Relaxed structures: F-43m ZnS(110) on Pnma MoO3(100)

2 cells of ZnS(110) on 3 of MoO3(100), with [1-10] along [001]; the film is strained by +3.0% and +2.7% in the plane and −1.9% along its normal. The learned potential PET-MAD placed the film on the substrate, for up to three pairs of terminations. DFT then relaxed up to 6 Å on each side of the interface, with the rest of the substrate held and the rest of the film rigid, and the same atoms of each slab alone.

The strained slab of F-43m ZnS(110) alone (20 S and 20 Zn atoms), relaxed in r2SCAN+rVV10:
40
Lattice="0 3.9015 0 -11.0606 0 0 0 0 30.24" pbc="T T F"
S -9.311 1.838 6.659
S -3.781 1.838 6.659
Zn -10.335 3.79 7.193
Zn -4.805 3.79 7.193
Zn -7.95 1.835 8.53
Zn -2.42 1.835 8.53
S -6.61 3.785 8.606
S -1.08 3.785 8.607
S -9.361 1.829 10.451
S -3.831 1.829 10.451
Zn -10.711 3.78 10.487
Zn -5.18 3.78 10.487
Zn -7.957 1.822 12.326
Zn -2.427 1.822 12.326
S -6.613 3.773 12.325
S -1.083 3.773 12.325
S -9.378 1.822 14.188
S -3.848 1.822 14.188
Zn -10.722 3.773 14.189
Zn -5.192 3.773 14.189
Zn -7.957 1.822 16.052
Zn -2.427 1.822 16.052
S -6.613 3.773 16.051
S -1.083 3.773 16.051
S -9.378 1.822 17.914
S -3.848 1.822 17.914
Zn -10.722 3.773 17.915
Zn -5.192 3.773 17.915
Zn -7.947 1.829 19.751
Zn -2.417 1.829 19.751
S -6.597 3.78 19.791
S -1.067 3.78 19.791
S -9.376 1.834 21.634
S -3.846 1.834 21.634
Zn -10.716 3.785 21.709
Zn -5.186 3.785 21.709
Zn -7.571 1.839 23.047
Zn -2.041 1.839 23.047
S -6.547 3.789 23.581
S -1.017 3.789 23.581
